Relaxed structures from a DFT study of these cases:
- the reaction In(tfac)* + Htfac(g) → In(tfac)2* + H* (on O) (tfac = trifluoroacetylacetonate) at a top In atom (originally bonded to 5 O) on bare bixbyite In2O3(111)
- a top In atom (originally bonded to 5 O) carrying 1 tfac (the surface has 1 H on its O atoms; tfac = trifluoroacetylacetonate) on bare bixbyite In2O3(111)
- a top In atom (originally bonded to 5 O) carrying 2 tfac (the surface has 2 H on its O atoms; tfac = trifluoroacetylacetonate) on bare bixbyite In2O3(111)

They can include metastable forms and reference structures, such as a clean host or a free molecule. Learned potentials proposed many of the starting structures, and made any amorphous part.

A slab (C10F6H10In48O76), relaxed in r2SCAN+rVV10 with the first 40 atoms held:
150
Lattice="14.3236 0 0 -7.1618 12.4046 0 0 0 27.5" pbc="T T F"
O -0.072 6.263 6
O 1.769 9.211 6
O -1.705 9.331 6
O 3.417 6.011 6.369
O -3.668 6.436 6.37
O 0.243 12.359 6.369
O 10.505 0.03 6.508
O 8.788 2.981 6.468
O 1.933 3.287 6.508
O 5.347 3.3 6.468
O 7.343 6.12 6.468
O 9.039 9.083 6.508
In -0.003 8.268 6.784
In 6.966 1.944 6.857
In 9.152 5.06 6.857
In 5.36 5.396 6.857
In -1.804 5.543 6.966
In 3.259 8.071 6.965
In -1.463 11.191 6.966
In 10.611 2.016 7.104
In 3.6 2.203 7.105
In 1.517 5.307 7.093
In 7.267 8.181 7.105
In -3.327 8.433 7.094
In 1.802 11.065 7.093
In 0.326 2.225 7.333
In -5.4 11.005 7.333
In 5.066 11.575 7.333
O 1.904 0.682 7.372
O 12.775 1.308 7.37
O 6.798 10.41 7.373
O 5.116 0.781 7.595
O 11.085 4.04 7.595
O 5.277 7.579 7.595
O -0.346 4.232 7.854
O 3.665 9.989 7.854
O -3.326 10.585 7.854
O 1.596 7.308 8.069
O -1.633 7.364 8.07
O 0.03 10.133 8.069
O 5.471 5.038 8.945
O 8.791 5.144 8.947
O 7.22 2.185 8.973
O 10.508 1.81 9.232
O 3.481 2.381 9.238
O 7.495 8.199 9.225
O 1.933 4.86 9.362
O -3.907 8.294 9.366
O 1.975 11.651 9.368
O 0.303 1.99 9.465
O -5.603 11.165 9.472
O 5.279 11.679 9.469
In 10.503 3.988 9.735
In 5.61 7.125 9.745
In 5.35 1.277 9.775
In 12.578 1.357 9.794
In 6.849 10.207 9.793
In 2.033 0.851 9.863
In 7.158 4.135 9.96
In -0.001 4.15 9.972
In -3.589 10.337 9.975
In 3.569 10.331 9.972
In 1.727 6.91 10.125
In -2.03 7.427 10.141
In 0.296 10.461 10.119
In 8.723 1.13 10.222
In 3.81 4.287 10.167
In 8.981 6.977 10.178
O -1.956 3.394 10.533
O -0.317 6.237 10.537
O 1.875 9.02 10.459
O -1.581 9.553 10.474
O 5.184 9.033 10.574
O -3.285 12.397 10.611
O 10.823 5.867 10.695
O 3.828 6.459 10.668
O 6.843 0.07 10.773
O 5.524 3.114 11.021
O 8.872 3.217 11.013
O 7.112 6.07 10.974
O 7.152 10.491 11.837
O 1.583 1.004 11.938
O 12.754 0.983 11.868
H 6.801 2.37 12.01
O 0.277 3.936 12.095
O -3.866 10.087 12.085
O 3.498 10.68 12.094
O 3.262 4.247 12.281
O 9.192 7.485 12.344
O 9.08 0.714 12.388
O 1.62 6.952 12.39
O -1.938 7.563 12.473
In 2.091 9.082 12.607
In -1.798 9.632 12.619
O 0.348 10.205 12.579
In -1.614 3.008 12.714
In -0.25 6.028 12.753
In 10.739 6.103 12.826
In 3.682 6.283 12.803
In 5.358 9.579 12.84
In -3.836 12.27 12.863
In -0.027 12.338 12.949
In 11.08 0.165 12.997
O 6.931 2.213 12.968
In 1.817 2.864 13.046
In 8.635 9.47 12.99
In 7.172 12.328 13.018
In 9.075 2.897 13.126
In 7.36 6.338 13.064
In 5.039 3.302 13.239
O -1.97 4.957 13.408
O -1.911 11.566 13.396
O 8.986 4.983 13.491
O 5.509 5.367 13.466
O 3.811 8.252 13.46
O 10.976 2.223 13.633
O 6.927 8.321 13.6
O 3.588 1.863 13.655
O -5.471 11.364 13.927
O 5.454 11.449 13.906
O -0.028 1.949 14.047
O 1.442 4.58 14.544
O -0.131 6.979 14.727
H -0.182 1.92 14.998
O 7.487 0.363 15.072
O 5.95 2.964 15.321
F 2.856 11.931 15.27
C 8.309 1.152 15.6
C 7.056 3.355 15.733
C 8.249 2.536 15.775
C 1.107 4.445 15.761
C -0.37 6.437 15.84
H 2.11 2.539 15.924
H 6.39 5.372 15.916
F -2.602 7.195 15.934
H 8.17 5.167 16.089
C 9.536 0.421 16.188
H 9.11 2.988 16.252
C 7.189 4.741 16.304
C 0.185 5.298 16.406
F 10.552 1.203 16.547
C 1.74 3.343 16.563
C -1.439 7.207 16.633
F -1.09 8.49 16.789
H 2.61 3.758 17.082
H 1.067 2.949 17.325
F 2.001 12.108 17.251
H 7.085 4.68 17.392
H -0.105 5.049 17.416
F -1.701 6.699 17.844

A slab (C10F6H10In48O76), relaxed in r2SCAN+rVV10 with the first 40 atoms held:
150
Lattice="14.3236 0 0 -7.1618 12.4046 0 0 0 27.5" pbc="T T F"
O -0.072 6.263 6
O 1.769 9.211 6
O -1.705 9.331 6
O 3.417 6.011 6.369
O -3.668 6.436 6.37
O 0.243 12.359 6.369
O 10.505 0.03 6.508
O 8.788 2.981 6.468
O 1.933 3.287 6.508
O 5.347 3.3 6.468
O 7.343 6.12 6.468
O 9.039 9.083 6.508
In -0.003 8.268 6.784
In 6.966 1.944 6.857
In 9.152 5.06 6.857
In 5.36 5.396 6.857
In -1.804 5.543 6.966
In 3.259 8.071 6.965
In -1.463 11.191 6.966
In 10.611 2.016 7.104
In 3.6 2.203 7.105
In 1.517 5.307 7.093
In 7.267 8.181 7.105
In -3.327 8.433 7.094
In 1.802 11.065 7.093
In 0.326 2.225 7.333
In -5.4 11.005 7.333
In 5.066 11.575 7.333
O 1.904 0.682 7.372
O 12.775 1.308 7.37
O 6.798 10.41 7.373
O 5.116 0.781 7.595
O 11.085 4.04 7.595
O 5.277 7.579 7.595
O -0.346 4.232 7.854
O 3.665 9.989 7.854
O -3.326 10.585 7.854
O 1.596 7.308 8.069
O -1.633 7.364 8.07
O 0.03 10.133 8.069
O 8.792 5.144 8.947
O 7.233 2.182 8.961
O 5.456 5.05 8.95
O 10.513 1.808 9.235
O 3.472 2.382 9.24
O 7.487 8.201 9.225
O 1.944 4.862 9.377
O -3.908 8.293 9.362
O 1.974 11.654 9.37
O 0.304 1.986 9.463
O -5.604 11.158 9.47
O 5.28 11.683 9.471
In 10.507 3.988 9.733
In 5.349 1.29 9.779
In 12.58 1.36 9.798
In 5.591 7.121 9.756
In 6.846 10.205 9.791
In 2.037 0.845 9.851
In 0.013 4.14 9.969
In 7.151 4.131 9.961
In -3.59 10.334 9.971
In 3.569 10.337 9.967
In 1.739 6.909 10.133
In -2.029 7.426 10.129
In 0.296 10.463 10.119
In 8.712 1.138 10.216
In 3.824 4.274 10.207
In 8.973 6.977 10.164
O -1.95 3.4 10.533
O -0.317 6.235 10.528
O 1.879 9.019 10.456
O -1.579 9.532 10.475
O 5.176 9.033 10.575
O -3.283 12.387 10.605
O 10.833 5.879 10.685
O 3.818 6.455 10.722
O 6.833 0.064 10.761
O 5.544 3.104 11.006
O 8.879 3.224 10.999
O 7.111 6.075 10.965
O 7.143 10.494 11.836
O 1.577 0.985 11.924
O 12.768 0.992 11.88
H 6.576 2.487 12.065
O 0.288 3.921 12.095
O -3.862 10.073 12.08
O 3.5 10.697 12.088
O 3.258 4.229 12.298
O 9.189 7.484 12.334
O 9.05 0.731 12.393
O 1.572 6.992 12.438
O -1.908 7.565 12.552
In 2.093 9.107 12.599
In -1.788 9.642 12.612
O 0.348 10.231 12.571
In -1.612 3.01 12.719
In -0.288 6.016 12.718
In 10.714 6.092 12.809
In 5.351 9.579 12.841
In -3.84 12.249 12.848
In 3.642 6.26 12.872
In -0.069 12.387 12.934
In 11.074 0.178 12.988
O 6.846 2.259 13
In 1.835 2.833 13.019
In 8.628 9.467 12.977
In 7.173 12.328 13.027
In 9.03 2.888 13.103
In 7.348 6.338 13.052
O -2 4.961 13.389
O -1.919 11.56 13.411
In 4.96 3.357 13.533
O 8.97 4.976 13.478
O 5.517 5.394 13.489
O 3.796 8.258 13.469
O 10.96 2.232 13.607
O 6.926 8.324 13.597
O 3.579 1.809 13.651
O -5.474 11.351 13.923
O 5.449 11.459 13.905
O 0.039 1.99 14.062
O 0.789 5.231 14.507
H -0.057 1.996 15.021
O 3.301 4.291 15.024
O 7.48 0.341 15.077
F 2.792 11.745 15.168
F -0.594 7.387 15.273
O 6.12 2.964 15.447
C 8.369 1.059 15.594
C 0.866 5.581 15.72
C 8.407 2.443 15.787
C 7.264 3.318 15.786
H 6.715 5.378 15.917
H 8.48 5.08 16.042
C 9.562 0.237 16.127
H 9.317 2.841 16.217
C 3.009 4.496 16.233
C -0.291 6.456 16.22
C 7.489 4.714 16.305
F -1.402 5.734 16.423
F 10.636 0.943 16.468
C 1.848 5.217 16.618
H 4.178 2.954 17.111
F 2.016 11.92 17.183
C 3.92 3.995 17.311
H 4.855 4.556 17.277
F -0.018 7.116 17.348
H 7.412 4.696 17.397
H 1.732 5.497 17.654
H 3.476 4.095 18.299

A slab (C10F6H10In48O76), relaxed in r2SCAN+rVV10 with the first 40 atoms held:
150
Lattice="14.3236 0 0 -7.1618 12.4046 0 0 0 27.5" pbc="T T F"
O -0.072 6.263 6
O 1.769 9.211 6
O -1.705 9.331 6
O 3.417 6.011 6.369
O -3.668 6.436 6.37
O 0.243 12.359 6.369
O 10.505 0.03 6.508
O 8.788 2.981 6.468
O 1.933 3.287 6.508
O 5.347 3.3 6.468
O 7.343 6.12 6.468
O 9.039 9.083 6.508
In -0.003 8.268 6.784
In 6.966 1.944 6.857
In 9.152 5.06 6.857
In 5.36 5.396 6.857
In -1.804 5.543 6.966
In 3.259 8.071 6.965
In -1.463 11.191 6.966
In 10.611 2.016 7.104
In 3.6 2.203 7.105
In 1.517 5.307 7.093
In 7.267 8.181 7.105
In -3.327 8.433 7.094
In 1.802 11.065 7.093
In 0.326 2.225 7.333
In -5.4 11.005 7.333
In 5.066 11.575 7.333
O 1.904 0.682 7.372
O 12.775 1.308 7.37
O 6.798 10.41 7.373
O 5.116 0.781 7.595
O 11.085 4.04 7.595
O 5.277 7.579 7.595
O -0.346 4.232 7.854
O 3.665 9.989 7.854
O -3.326 10.585 7.854
O 1.596 7.308 8.069
O -1.633 7.364 8.07
O 0.03 10.133 8.069
O 7.233 2.185 8.962
O 5.464 5.051 8.951
O 8.798 5.146 8.951
O 10.516 1.809 9.236
O 3.474 2.381 9.239
O 7.488 8.203 9.228
O 1.942 4.863 9.367
O -3.91 8.289 9.365
O 1.973 11.657 9.367
O 0.31 1.988 9.462
O -5.605 11.154 9.471
O 5.28 11.684 9.471
In 10.509 3.991 9.738
In 2.04 0.84 9.846
In 5.35 1.292 9.778
In 12.586 1.361 9.789
In 5.596 7.121 9.762
In 6.845 10.206 9.797
In 0.017 4.143 9.97
In 7.156 4.135 9.971
In -3.589 10.328 9.97
In 3.568 10.337 9.962
In 1.735 6.909 10.128
In -2.034 7.418 10.128
In 0.292 10.465 10.118
In 8.713 1.14 10.214
In 3.826 4.28 10.194
In 8.971 6.977 10.182
O 1.876 9.024 10.446
O -1.943 3.398 10.528
O -0.325 6.234 10.531
O -1.579 9.521 10.483
O 5.175 9.037 10.575
O -3.279 12.381 10.597
O 10.834 5.881 10.703
O 3.812 6.462 10.708
O 6.833 0.063 10.762
O 5.546 3.103 11.006
O 8.883 3.219 11.005
O 7.117 6.079 10.976
O 7.132 10.503 11.846
O 1.578 0.969 11.919
O 12.789 0.989 11.872
H 6.581 2.469 12.064
O 0.3 3.927 12.103
O -3.866 10.073 12.081
O 3.499 10.7 12.082
O 3.247 4.224 12.265
O 9.056 0.728 12.39
O 1.567 6.993 12.413
O 9.19 7.486 12.351
O -1.899 7.565 12.6
In 2.089 9.103 12.584
In -1.789 9.637 12.619
O 0.349 10.231 12.57
In -1.595 3.011 12.708
In -0.287 6.021 12.726
In 10.711 6.09 12.833
In 5.343 9.578 12.841
In -3.838 12.233 12.839
In 3.621 6.257 12.862
In -0.072 12.385 12.934
In 11.081 0.191 12.95
O 6.842 2.243 13.001
In 1.858 2.815 12.992
In 8.621 9.463 12.983
In 7.17 12.326 13.042
In 9.037 2.889 13.114
In 7.337 6.333 13.083
O -1.993 4.952 13.378
O 5.489 5.39 13.422
O -1.917 11.551 13.42
In 4.969 3.36 13.497
O 8.963 4.975 13.475
O 3.784 8.26 13.46
O 3.61 1.788 13.621
O 10.983 2.234 13.589
O 6.913 8.328 13.589
O -5.478 11.348 13.929
O 5.418 11.47 13.92
O 0.068 1.998 14.068
O 0.831 5.38 14.538
H -0.008 2.025 15.029
O 3.251 4.189 14.963
O 7.542 0.36 15.052
H 2.657 11.722 15.422
C 8.509 1.018 15.506
O 6.242 3.149 15.456
C 8.539 2.438 15.671
F -1.188 6.602 15.738
C 7.43 3.314 15.77
C 0.664 5.11 15.76
F 7.143 5.699 15.828
H 10.642 0.855 15.864
C 9.731 0.265 15.959
H 9.468 2.83 16.065
C 2.81 3.943 16.124
F -1.571 4.548 16.34
C -0.671 5.546 16.391
H 3.931 2.197 16.538
C 7.719 4.669 16.477
C 1.55 4.417 16.57
F 9.014 4.96 16.629
H 9.606 0.012 17.016
C 3.638 3.116 17.053
H 4.563 3.65 17.279
H 1.268 4.237 17.597
F 7.165 4.625 17.705
F -0.538 5.897 17.679
H 3.115 2.879 17.976

A slab (C10F6H10In48O76), relaxed in r2SCAN+rVV10 with the first 40 atoms held:
150
Lattice="14.3236 0 0 -7.1618 12.4046 0 0 0 27.5" pbc="T T F"
O -0.072 6.263 6
O 1.769 9.211 6
O -1.705 9.331 6
O 3.417 6.011 6.369
O -3.668 6.436 6.37
O 0.243 12.359 6.369
O 10.505 0.03 6.508
O 8.788 2.981 6.468
O 1.933 3.287 6.508
O 5.347 3.3 6.468
O 7.343 6.12 6.468
O 9.039 9.083 6.508
In -0.003 8.268 6.784
In 6.966 1.944 6.857
In 9.152 5.06 6.857
In 5.36 5.396 6.857
In -1.804 5.543 6.966
In 3.259 8.071 6.965
In -1.463 11.191 6.966
In 10.611 2.016 7.104
In 3.6 2.203 7.105
In 1.517 5.307 7.093
In 7.267 8.181 7.105
In -3.327 8.433 7.094
In 1.802 11.065 7.093
In 0.326 2.225 7.333
In -5.4 11.005 7.333
In 5.066 11.575 7.333
O 1.904 0.682 7.372
O 12.775 1.308 7.37
O 6.798 10.41 7.373
O 5.116 0.781 7.595
O 11.085 4.04 7.595
O 5.277 7.579 7.595
O -0.346 4.232 7.854
O 3.665 9.989 7.854
O -3.326 10.585 7.854
O 1.596 7.308 8.069
O -1.633 7.364 8.07
O 0.03 10.133 8.069
O 5.455 5.042 8.949
O 8.789 5.136 8.943
O 7.221 2.191 8.97
O 10.521 1.811 9.237
O 3.48 2.384 9.24
O 7.483 8.195 9.223
O 1.929 4.862 9.376
O -3.914 8.292 9.357
O 1.974 11.659 9.357
O 0.314 1.998 9.471
O -5.604 11.15 9.466
O 5.287 11.685 9.471
In 10.511 3.985 9.735
In 2.044 0.832 9.822
In 5.35 1.282 9.774
In 12.59 1.358 9.803
In 5.582 7.117 9.761
In 6.847 10.198 9.789
In 7.153 4.135 9.959
In 0.003 4.155 9.983
In -3.586 10.328 9.973
In 3.57 10.343 9.962
In 1.731 6.914 10.138
In -2.04 7.428 10.131
In 0.297 10.461 10.118
In 8.725 1.135 10.216
In 3.808 4.292 10.189
In 8.969 6.973 10.16
O 1.889 9.026 10.439
O -1.939 3.392 10.543
O -0.333 6.232 10.524
O -1.582 9.54 10.473
O 5.177 9.034 10.564
O -3.28 12.385 10.594
O 10.819 5.871 10.676
O 3.815 6.443 10.731
O 6.845 0.074 10.759
O 5.524 3.112 11.024
O 8.879 3.217 11.009
O 7.109 6.069 10.959
O 7.149 10.476 11.836
O 1.576 0.933 11.894
O 12.782 0.99 11.887
H 6.782 2.38 12.011
O -3.867 10.071 12.083
O 3.507 10.7 12.076
O 0.301 3.967 12.16
O 3.236 4.207 12.293
O 9.174 7.475 12.327
O 9.084 0.718 12.384
O 1.555 6.998 12.392
O -1.956 7.568 12.499
O 0.355 10.219 12.532
In 2.103 9.1 12.585
In -1.789 9.633 12.622
In -1.604 3.005 12.73
In -0.313 6.07 12.734
In 10.704 6.088 12.804
In 5.356 9.57 12.825
In -3.832 12.231 12.849
In 1.837 2.764 12.93
In 3.613 6.245 12.911
In -0.03 12.344 12.93
In 11.086 0.165 12.998
O 6.927 2.209 12.966
In 7.342 6.324 13.05
In 8.629 9.451 12.987
In 7.172 12.304 13.033
In 9.077 2.884 13.123
In 5.037 3.3 13.265
O -2.011 4.947 13.348
O 5.518 5.349 13.448
O 3.811 8.272 13.443
O -1.907 11.566 13.378
O 8.97 4.969 13.483
O 3.594 1.83 13.623
O 10.984 2.213 13.64
O 6.921 8.308 13.612
O -5.47 11.343 13.927
O 5.454 11.44 13.91
O 0.067 1.969 14.051
O 2.638 5.713 14.837
O -0.127 6.501 14.854
H 0.006 1.97 15.013
O 7.459 0.317 15.062
F -0.907 9.223 15.165
F 2.812 11.827 15.214
O 5.997 2.956 15.332
C 8.306 1.077 15.59
C 7.119 3.314 15.731
H 4.731 7.24 15.698
C 0.364 7.295 15.696
C 8.288 2.462 15.767
H 6.596 5.372 15.799
C 2.731 6.56 15.776
C 9.514 0.303 16.161
H 9.164 2.886 16.242
H 8.321 5.053 16.188
C 1.645 7.352 16.219
C -0.656 8.34 16.186
C 7.297 4.698 16.291
C 4.068 6.754 16.422
F 10.548 1.048 16.538
F -1.827 7.777 16.496
H 4.492 5.776 16.653
H 1.836 8.073 17
F -0.255 9.07 17.226
F 1.965 11.966 17.202
H 4.019 7.367 17.32
H 7.045 4.673 17.356
